Relaxed point defects in Zr3PbO8 (I-42m)

Each is one defect in a periodic cell, named by the atoms that it adds and removes. Nearby atoms may have rearranged, and its site needn't be the most stable one. Unless it was free, the lattice is the bulk crystal's, which may come from another functional.

Zr in place of one O atom (O39Pb5Zr16, charge +2), loosely relaxed in r2SCAN:
60
Lattice="7.7143 2.5714 -5.3264 -2.5714 7.7143 -5.3264 7.7143 2.5714 5.3264" pbc="T T T"
O 3.935 9.023 -9.039
Zr 5.312 7.733 -8.068
Zr 7.836 10.324 -8.046
O 3.996 6.535 -7.016
O 1.261 8.866 -6.955
O 6.602 8.984 -6.97
O 3.742 8.99 -6.544
O 9.125 9.038 -6.482
O 6.496 6.445 -6.264
Zr 2.556 7.755 -5.471
Pb 5.242 10.051 -5.408
Pb 5.012 5.222 -5.286
Zr 7.899 7.793 -5.299
Pb 10.369 10.331 -5.326
Zr 7.586 2.568 -5.233
O -1.388 6.437 -4.259
O 3.642 6.49 -4.27
O 11.749 9.012 -4.263
O 6.397 3.833 -4.105
O 1.445 8.885 -4.122
O 6.62 8.875 -4.128
O 3.859 3.868 -3.853
O 9.117 9.142 -3.867
O 8.8 6.629 -3.755
O 8.874 3.676 -3.671
O 6.187 6.349 -3.665
O 1.184 6.398 -3.74
O 3.937 9.072 -3.726
Zr 7.576 5.096 -2.86
Zr 10.484 7.905 -2.832
Zr 7.673 10.36 -2.766
Zr 2.561 5.149 -2.742
Zr 5.161 7.8 -2.683
Zr 5.137 2.512 -2.635
O 3.991 6.319 -1.673
O 1.168 4.007 -1.636
O 11.532 3.97 -1.567
O 6.518 8.988 -1.649
O 6.331 4.019 -1.454
O 3.792 3.806 -1.392
O 0.999 1.098 -1.257
O 9.02 4.731 -1.297
O 13.865 6.363 -1.323
O 11.303 6.59 -1.343
O 9.19 8.885 -1.279
O 3.941 8.958 -1.153
O 6.672 6.37 -1.013
Zr 4.824 4.999 -0.241
Pb 7.721 8.024 -0.055
Pb 2.456 2.495 0.031
Zr 10.627 5.228 -0.036
Zr 7.717 5.066 0.252
O 9.159 6.577 0.636
O 11.691 3.946 1.14
O 3.883 3.925 1.388
O 6.336 4.085 1.386
O 9.155 4.227 1.602
O 6.778 6.5 1.722
Zr 5.119 2.598 2.522
Zr 7.519 5.099 3.145

Zr in place of one O atom (O39Pb5Zr16, charge +4), loosely relaxed in r2SCAN:
60
Lattice="7.7143 2.5714 -5.3264 -2.5714 7.7143 -5.3264 7.7143 2.5714 5.3264" pbc="T T T"
O 3.933 9.04 -9.083
Zr 5.304 7.735 -8.041
Zr 7.832 10.309 -8.032
O 3.927 6.573 -7.018
O 1.328 8.797 -6.994
O 6.601 8.986 -6.926
O 3.792 8.979 -6.565
O 9.102 9.077 -6.496
O 6.435 6.444 -6.304
Zr 2.578 7.753 -5.486
Pb 5.201 10.083 -5.384
Zr 7.841 7.827 -5.315
Pb 10.344 10.292 -5.294
Zr 12.756 12.797 -5.293
Pb 5.059 5.229 -5.236
O 3.68 6.47 -4.282
O 1.32 8.961 -4.275
O 6.432 3.867 -4.219
O -1.36 6.452 -4.195
O 11.757 8.975 -4.244
O 6.59 8.929 -4.09
O 8.854 6.471 -4.007
O 9.082 9.068 -3.853
O 3.876 3.836 -3.78
O 1.257 6.467 -3.756
O 3.84 9.007 -3.768
O 8.928 3.733 -3.666
O 6.27 6.43 -3.674
Zr 7.552 5.081 -2.877
Zr 2.545 5.139 -2.758
Zr 10.49 7.937 -2.797
Zr 7.661 10.362 -2.761
Zr 5.13 7.795 -2.676
Zr 5.119 2.46 -2.636
O 4.021 6.206 -1.716
O 11.514 4.013 -1.646
O 6.382 9.146 -1.585
O 1.201 4.022 -1.533
O 6.262 4.023 -1.546
O 14.134 6.205 -1.485
O 9.009 4.798 -1.278
O 11.53 6.604 -1.304
O 9.147 8.828 -1.294
O 3.693 3.629 -1.244
O 3.907 8.851 -1.14
O 1.224 1.319 -1.002
O 6.667 6.419 -1.017
Zr 4.792 4.942 -0.227
Zr 10.653 5.261 -0.064
Pb 7.714 8.055 -0.03
Pb 2.452 2.544 0.162
Zr 7.7 5.128 0.262
O 9.201 6.603 0.665
O 11.604 3.893 1.104
O 6.201 4.12 1.235
O 3.758 3.855 1.417
O 9.028 4.215 1.699
O 6.835 6.51 1.757
Zr 5.14 2.617 2.532
Zr 7.612 5.137 3.17

Zr in place of one O atom (O39Pb5Zr16, charge +6), loosely relaxed in r2SCAN:
60
Lattice="7.7143 2.5714 -5.3264 -2.5714 7.7143 -5.3264 7.7143 2.5714 5.3264" pbc="T T T"
O 3.897 9.04 -9.055
Zr 5.039 7.386 -7.791
Zr 8.052 10.214 -7.803
O 6.504 8.849 -7.333
O 3.505 6.558 -6.8
O 1.385 8.728 -6.737
O 4.026 9.179 -6.569
O 6.31 6.358 -6.411
O 9.075 9.03 -6.397
Zr 7.778 7.601 -5.331
Zr 2.491 7.604 -5.244
Pb 5.285 5.049 -5.086
Pb 10.307 10.251 -5.14
Pb 5.127 10.273 -5.039
O 6.782 9.21 -4.545
O 7.161 4.037 -4.364
O -1.153 7.339 -4.33
O 3.899 6.394 -4.167
O 8.956 6.251 -4.1
O 11.668 8.976 -4.11
O 8.985 11.512 -4.055
O 3.863 3.747 -3.767
O 3.742 8.973 -3.801
O 1.453 6.46 -3.718
O 6.463 6.698 -3.749
O 9.023 8.793 -3.671
Zr 7.71 2.617 -2.806
Zr 7.748 10.168 -2.73
Zr 2.579 5.048 -2.647
Zr 4.919 7.616 -2.635
Zr 10.309 7.616 -2.573
Zr 4.819 2.402 -2.511
Zr 7.598 5.56 -2.486
O 6.227 3.991 -1.999
O 6.172 9.139 -1.918
O 8.875 3.777 -1.59
O 1.139 3.997 -1.573
O 3.927 6.2 -1.563
O 9.198 6.302 -1.459
O 11.45 4.025 -1.408
O 1.38 1.386 -1.315
O 3.737 8.854 -1.179
O 3.789 3.693 -1.1
O 6.4 6.544 -1.081
O 11.744 6.488 -1.054
O 8.743 8.936 -1.031
Zr 5.034 5.123 -0.049
Zr 10.328 5.201 0.044
Pb 2.526 2.471 0.074
Pb 7.62 7.806 0.253
O 6.508 4.104 0.891
O 9.056 6.452 1.168
O 3.73 1.257 1.309
O 9.085 3.949 1.472
O 3.93 3.919 1.598
O 6.471 6.597 1.605
Zr 7.809 5.19 2.573
Zr 5.015 2.574 2.721
O 6.583 3.711 3.48
Zr 7.713 2.574 4.785

Zr in place of one O atom (O39Pb5Zr16, charge +3, atomic moments summing to 0.9 μB), loosely relaxed in r2SCAN:
60
Lattice="7.7143 2.5714 -5.3264 -2.5714 7.7143 -5.3264 7.7143 2.5714 5.3264" pbc="T T T"
O 3.938 9.02 -9.054
Zr 5.307 7.734 -8.054
Zr 7.82 10.321 -8.043
O 3.977 6.532 -7.012
O 1.259 8.868 -6.943
O 6.586 9.009 -6.948
O 3.747 8.975 -6.555
O 9.119 9.029 -6.491
O 6.471 6.461 -6.294
Zr 2.559 7.748 -5.462
Pb 5.206 10.051 -5.384
Zr 7.599 2.547 -5.251
Pb 5.032 5.214 -5.277
Zr 7.877 7.794 -5.305
Pb 10.358 10.313 -5.326
O 3.661 6.479 -4.271
O 11.755 8.996 -4.251
O -1.367 6.462 -4.218
O 1.38 8.938 -4.188
O 6.412 3.824 -4.111
O 6.6 8.89 -4.109
O 8.841 6.552 -3.884
O 9.096 9.112 -3.861
O 3.866 3.856 -3.83
O 8.919 3.731 -3.707
O 1.22 6.438 -3.749
O 6.228 6.377 -3.679
O 3.878 9.039 -3.737
Zr 7.575 5.09 -2.874
Zr 10.489 7.916 -2.827
Zr 7.685 10.356 -2.766
Zr 2.557 5.15 -2.747
Zr 5.156 7.801 -2.681
Zr 5.14 2.494 -2.64
O 4.011 6.275 -1.689
O 1.192 3.985 -1.585
O 11.539 3.963 -1.588
O 6.459 9.069 -1.615
O 6.316 4.024 -1.467
O 13.937 6.319 -1.352
O 11.363 6.569 -1.357
O 3.756 3.748 -1.339
O 9.017 4.71 -1.284
O 9.172 8.878 -1.293
O 1.08 1.216 -1.133
O 3.942 8.919 -1.145
O 6.685 6.397 -1.026
Zr 4.817 4.985 -0.233
Pb 2.474 2.507 0.045
Zr 10.636 5.229 -0.04
Pb 7.716 8.046 -0.046
Zr 7.713 5.091 0.252
O 9.176 6.587 0.633
O 11.668 3.923 1.14
O 3.832 3.892 1.37
O 6.29 4.11 1.353
O 9.108 4.214 1.629
O 6.807 6.519 1.727
Zr 5.104 2.616 2.531
Zr 7.537 5.112 3.15

Zr in place of one O atom (O39Pb5Zr16, charge +5, atomic moments summing to 0.9 μB), loosely relaxed in r2SCAN:
60
Lattice="7.7143 2.5714 -5.3264 -2.5714 7.7143 -5.3264 7.7143 2.5714 5.3264" pbc="T T T"
O 3.865 9.084 -9.052
Zr 5.043 7.387 -7.777
Zr 8.06 10.189 -7.804
O 6.508 8.86 -7.336
O 3.554 6.52 -6.751
O 1.387 8.748 -6.734
O 6.364 6.413 -6.455
O 4.031 9.163 -6.547
O 9.07 9.006 -6.401
Zr 7.778 7.607 -5.336
Zr 2.499 7.589 -5.235
Pb 10.286 10.268 -5.155
Pb 5.294 5.013 -5.111
Pb 5.113 10.259 -5.022
O 6.813 9.25 -4.579
O -1.14 7.197 -4.368
O 7.489 4.051 -4.311
O 9.009 6.303 -4.101
O 3.872 6.423 -4.094
O 11.619 9.005 -4.076
O 8.971 11.509 -4.062
O 3.749 8.998 -3.78
O 3.721 3.684 -3.727
O 1.435 6.439 -3.727
O 6.507 6.777 -3.738
O 9.02 8.812 -3.665
Zr 7.741 2.611 -2.81
Zr 2.58 5.057 -2.65
Zr 7.756 10.179 -2.737
Zr 7.607 5.549 -2.551
Zr 4.916 7.602 -2.616
Zr 10.294 7.62 -2.557
Zr 4.811 2.418 -2.522
O 6.238 3.972 -2.089
O 6.186 9.139 -1.93
O 8.913 3.784 -1.605
O 1.179 3.965 -1.568
O 3.901 6.208 -1.519
O 9.117 6.334 -1.454
O 11.492 3.952 -1.377
O 1.391 1.377 -1.342
O 3.766 8.859 -1.159
O 3.833 3.705 -1.065
O 11.625 6.414 -1.099
O 6.368 6.525 -1.103
O 8.773 8.948 -1.041
Zr 5.022 5.168 0.004
Zr 10.277 5.19 0.025
Pb 2.52 2.48 0.052
Pb 7.589 7.804 0.207
O 6.509 4.107 0.869
O 8.981 6.449 1.153
O 3.707 1.265 1.327
O 9.051 3.938 1.481
O 3.956 3.951 1.621
O 6.405 6.563 1.57
Zr 7.793 5.214 2.567
Zr 4.988 2.575 2.742
O 6.556 3.729 3.494
Zr 7.742 2.587 4.783

Pb in place of one O atom (O39Pb6Zr15, charge +2), loosely relaxed in r2SCAN:
60
Lattice="7.7143 2.5714 -5.3264 -2.5714 7.7143 -5.3264 7.7143 2.5714 5.3264" pbc="T T T"
O 4.009 9.149 -9.019
Zr 5.18 7.694 -8.031
Zr 7.734 10.213 -8.018
O 6.51 8.925 -6.923
O 1.241 8.922 -6.842
O 6.446 6.386 -6.47
O 3.705 8.809 -6.507
O 9.061 9.035 -6.497
Zr 7.753 7.752 -5.473
Zr 2.441 7.644 -5.358
Zr 12.716 12.801 -5.37
Pb 5.095 5.281 -5.317
Pb 5.063 9.845 -5.183
Pb 10.301 10.166 -5.209
O 6.565 4.037 -4.443
O 8.841 6.372 -4.423
O 3.709 6.418 -4.259
O -1.265 6.626 -4.263
O 1.255 8.942 -4.153
O 11.827 9.045 -4.244
O 6.724 8.937 -4.1
O 9.141 11.535 -4.062
O 6.259 6.575 -3.827
O 9.138 8.966 -3.755
O 4.003 3.798 -3.673
O 1.297 6.467 -3.741
O 3.735 8.905 -3.64
O 8.922 3.84 -3.291
Zr 7.587 5.305 -2.999
Zr 2.56 5.111 -2.73
Zr 10.322 7.68 -2.666
Zr 7.683 10.224 -2.654
Zr 5.078 7.713 -2.583
Zr 5.17 2.426 -2.53
O 9.06 6.383 -1.887
O 1.204 3.972 -1.745
O 6.283 4.006 -1.735
O 3.969 6.277 -1.652
O 11.549 8.979 -1.651
O 6.206 9.123 -1.607
O 11.217 3.989 -1.482
O 8.925 8.983 -1.17
O 3.771 3.772 -1.13
O 6.494 6.433 -1.078
O 11.716 6.424 -1.124
O 3.664 8.91 -1.068
O 1.174 1.323 -0.955
Pb 8.077 4.741 -0.285
Zr 4.977 5.052 -0.132
Pb 2.559 2.501 0.034
Pb 7.676 7.828 0.079
Zr 10.733 5.253 0.22
O 9.34 6.63 0.848
O 6.411 4.247 1.107
O 3.859 3.855 1.548
O 6.739 6.678 1.732
O 9.205 4.076 1.772
Zr 4.976 2.492 2.736
Zr 7.646 5.084 2.835
O 6.522 3.563 3.582

Pb in place of one O atom (O39Pb6Zr15, charge +4), loosely relaxed in r2SCAN:
60
Lattice="7.7143 2.5714 -5.3264 -2.5714 7.7143 -5.3264 7.7143 2.5714 5.3264" pbc="T T T"
O 3.988 9.14 -9.057
Zr 8.141 10.04 -7.968
Zr 5.109 7.483 -7.929
O 6.724 8.699 -7.201
O 3.633 6.565 -6.919
O 1.444 8.801 -6.853
O 9.142 8.974 -6.451
O 4.064 9.157 -6.475
O 6.324 6.351 -6.447
Zr 2.591 7.666 -5.37
Zr 7.698 7.661 -5.396
Pb 5.199 5.011 -5.232
Pb 10.254 10.223 -5.137
O -1.059 6.831 -4.451
O 6.864 9.334 -4.541
O 6.949 4.126 -4.424
O 4.011 6.449 -4.28
O 11.701 9.022 -4.205
O 8.9 6.275 -4.135
O 1.163 8.901 -4.146
O 8.987 11.55 -4.137
O 1.648 6.424 -3.774
O 3.696 8.942 -3.769
O 3.884 3.755 -3.747
O 11.532 6.47 -3.738
O 6.498 6.875 -3.727
O 9.053 8.867 -3.707
Pb 7.98 2.842 -2.684
Zr 7.742 10.211 -2.665
Zr 4.964 2.452 -2.586
Zr 2.629 4.951 -2.628
Zr 7.523 5.612 -2.569
Zr 4.885 7.62 -2.645
Zr 10.277 7.665 -2.596
O 6.134 4.133 -1.899
O 6.098 9.18 -1.945
O 1.18 3.922 -1.55
O 11.271 3.969 -1.576
O 3.953 6.161 -1.62
O 9.09 6.413 -1.526
O 3.652 8.83 -1.173
O 1.342 1.266 -1.069
O 3.818 3.69 -1.095
O 11.622 6.418 -1.093
O 6.365 6.592 -1.09
O 8.854 8.989 -1.09
O 8.603 4.113 -0.805
Zr 5.076 10.168 -0.398
Zr 5.107 5.119 -0.069
Zr 10.2 5.084 0.022
Pb 2.529 2.533 0.069
Pb 7.727 7.715 0.143
Pb 7.685 2.574 0.402
O 6.302 3.912 1.084
O 9.035 6.437 1.182
O 6.448 6.428 1.582
O 9.092 3.984 1.75
Zr 4.963 2.584 2.687
Zr 7.721 5.163 2.697
O 6.524 3.646 3.584

Pb in place of one O atom (O39Pb6Zr15, charge +6), loosely relaxed in r2SCAN:
60
Lattice="7.7143 2.5714 -5.3264 -2.5714 7.7143 -5.3264 7.7143 2.5714 5.3264" pbc="T T T"
O 3.863 9.009 -9.026
Zr 5.033 7.39 -7.794
Zr 8.056 10.194 -7.803
O 6.572 8.775 -7.291
O 3.531 6.532 -6.787
O 1.374 8.736 -6.737
O 3.981 9.124 -6.474
O 6.313 6.337 -6.424
O 9.077 9.009 -6.405
Zr 2.506 7.625 -5.253
Zr 7.754 7.601 -5.346
Pb 10.282 10.231 -5.154
Pb 5.264 5.064 -5.096
Pb 5.13 10.267 -5.029
O 6.801 9.231 -4.55
O 7.151 4.089 -4.433
O -1.104 7.258 -4.405
O 3.901 6.389 -4.154
O 8.953 6.259 -4.098
O 11.646 8.985 -4.101
O 8.998 11.513 -4.048
O 3.731 8.968 -3.776
O 3.856 3.74 -3.749
O 1.474 6.471 -3.709
O 6.464 6.719 -3.748
O 9.022 8.798 -3.676
Pb 7.723 2.628 -2.836
Zr 7.752 10.174 -2.729
Zr 2.578 5.049 -2.631
Zr 4.912 7.612 -2.627
Zr 10.296 7.62 -2.568
Zr 4.835 2.404 -2.494
Zr 7.592 5.572 -2.489
O 6.173 4.053 -1.992
O 6.165 9.144 -1.941
O 1.143 3.982 -1.568
O 8.865 3.77 -1.548
O 3.922 6.204 -1.544
O 9.203 6.282 -1.456
O 11.431 4.005 -1.396
O 1.377 1.379 -1.321
O 3.726 8.851 -1.166
O 3.791 3.698 -1.083
O 6.4 6.564 -1.084
O 11.747 6.468 -1.041
O 8.766 8.929 -1.046
Zr 5.039 5.135 -0.029
Pb 2.515 2.483 0.066
Zr 10.349 5.218 0.081
Pb 7.624 7.81 0.248
O 6.519 4.104 0.876
O 9.049 6.468 1.174
O 3.711 1.263 1.31
O 9.092 3.962 1.475
O 3.936 3.931 1.614
O 6.446 6.575 1.59
Zr 7.799 5.194 2.569
Zr 4.993 2.561 2.725
O 6.578 3.698 3.447
Zr 7.704 2.575 4.748

Pb in place of one O atom (O39Pb6Zr15, charge +5, atomic moments summing to 0.9 μB), loosely relaxed in r2SCAN:
60
Lattice="7.7143 2.5714 -5.3264 -2.5714 7.7143 -5.3264 7.7143 2.5714 5.3264" pbc="T T T"
O 3.843 9.02 -9.001
Zr 5.038 7.387 -7.79
Zr 8.056 10.178 -7.815
O 6.545 8.809 -7.303
O 3.575 6.49 -6.759
O 1.36 8.759 -6.741
O 6.371 6.4 -6.466
O 9.06 8.994 -6.414
O 3.968 9.095 -6.446
Zr 2.528 7.613 -5.252
Zr 7.757 7.608 -5.347
Pb 10.267 10.231 -5.171
Pb 5.278 5.026 -5.125
Pb 5.117 10.259 -5.015
O 6.82 9.26 -4.577
O 7.388 4.083 -4.36
O -1.091 7.172 -4.427
O 8.992 6.291 -4.1
O 3.876 6.437 -4.101
O 11.621 8.991 -4.088
O 8.987 11.512 -4.062
O 3.748 3.689 -3.721
O 1.446 6.443 -3.725
O 6.506 6.793 -3.731
O 9.028 8.813 -3.674
O 3.747 9.007 -3.747
Pb 7.749 2.632 -2.828
Zr 7.761 10.178 -2.738
Zr 2.579 5.054 -2.644
Zr 4.911 7.604 -2.618
Zr 10.289 7.613 -2.558
Zr 4.822 2.416 -2.504
Zr 7.583 5.572 -2.536
O 6.179 4.036 -2.016
O 6.185 9.147 -1.94
O 1.179 3.962 -1.568
O 8.898 3.785 -1.547
O 3.901 6.208 -1.521
O 9.113 6.324 -1.452
O 11.474 3.935 -1.384
O 1.378 1.38 -1.342
O 3.816 3.707 -1.061
O 11.626 6.399 -1.098
O 6.37 6.555 -1.099
O 3.757 8.851 -1.141
O 8.801 8.947 -1.053
Pb 2.515 2.48 0.05
Zr 5.043 5.154 -0.007
Zr 10.303 5.201 0.051
Pb 7.616 7.803 0.202
O 6.528 4.116 0.873
O 8.999 6.457 1.158
O 3.704 1.262 1.32
O 9.063 3.945 1.489
O 3.954 3.944 1.618
O 6.412 6.566 1.562
Zr 7.784 5.216 2.568
Zr 4.977 2.567 2.745
O 6.556 3.72 3.482
Zr 7.73 2.584 4.763

Pb in place of one Zr atom (O40Pb6Zr14, charge -2), loosely relaxed in r2SCAN:
60
Lattice="7.7143 2.5714 -5.3264 -2.5714 7.7143 -5.3264 7.7143 2.5714 5.3264" pbc="T T T"
O 3.83 8.97 -8.955
Zr 5.148 7.705 -7.974
Zr 7.733 10.288 -7.97
O 1.312 8.962 -6.973
O 6.461 8.977 -6.973
O 6.462 6.478 -6.411
O 3.812 8.939 -6.405
O 8.965 8.977 -6.406
Pb 5.137 5.136 -5.352
Zr 2.578 7.714 -5.317
Zr 7.713 7.72 -5.337
Pb 5.142 10.284 -5.325
Pb 10.287 10.276 -5.299
O 6.423 3.853 -4.21
O -1.281 6.43 -4.212
O 3.837 6.464 -4.244
O 8.963 6.489 -4.244
O 11.609 8.937 -4.243
O 1.34 8.964 -4.24
O 6.488 8.952 -4.246
O 3.808 3.815 -3.666
O 11.57 6.432 -3.678
O 1.337 6.47 -3.667
O 6.467 6.454 -3.68
O 3.839 8.969 -3.68
O 9.003 8.994 -3.676
O 9.026 3.885 -3.629
Zr 2.569 5.142 -2.661
Zr 5.145 7.694 -2.682
Zr 10.286 7.713 -2.663
Zr 7.721 10.292 -2.677
Zr 5.125 2.568 -2.642
Zr 7.706 5.147 -2.649
O 1.242 3.908 -1.66
O 3.899 6.378 -1.659
O 6.455 8.975 -1.696
O 6.399 3.876 -1.644
O 11.546 3.893 -1.646
O 9.004 6.428 -1.649
O 11.566 8.997 -1.647
O 1.284 1.291 -1.113
O 3.894 3.877 -1.082
O 9.048 3.911 -1.081
O 6.395 6.373 -1.084
O 11.509 6.387 -1.081
O 3.857 8.991 -1.113
O 9.061 9.036 -1.082
Pb 2.57 2.576 0.026
Zr 5.144 5.135 -0.008
Zr 10.278 5.139 0.011
Pb 7.72 7.715 -0.023
Pb 5.143 10.285 -0.001
O 6.371 3.903 1.081
O 11.517 3.888 1.086
O 9.023 6.39 1.082
O 9.02 3.887 1.646
O 6.393 6.404 1.647
Zr 7.71 5.161 2.645
Zr 5.135 2.563 2.65
O 6.402 3.879 3.63
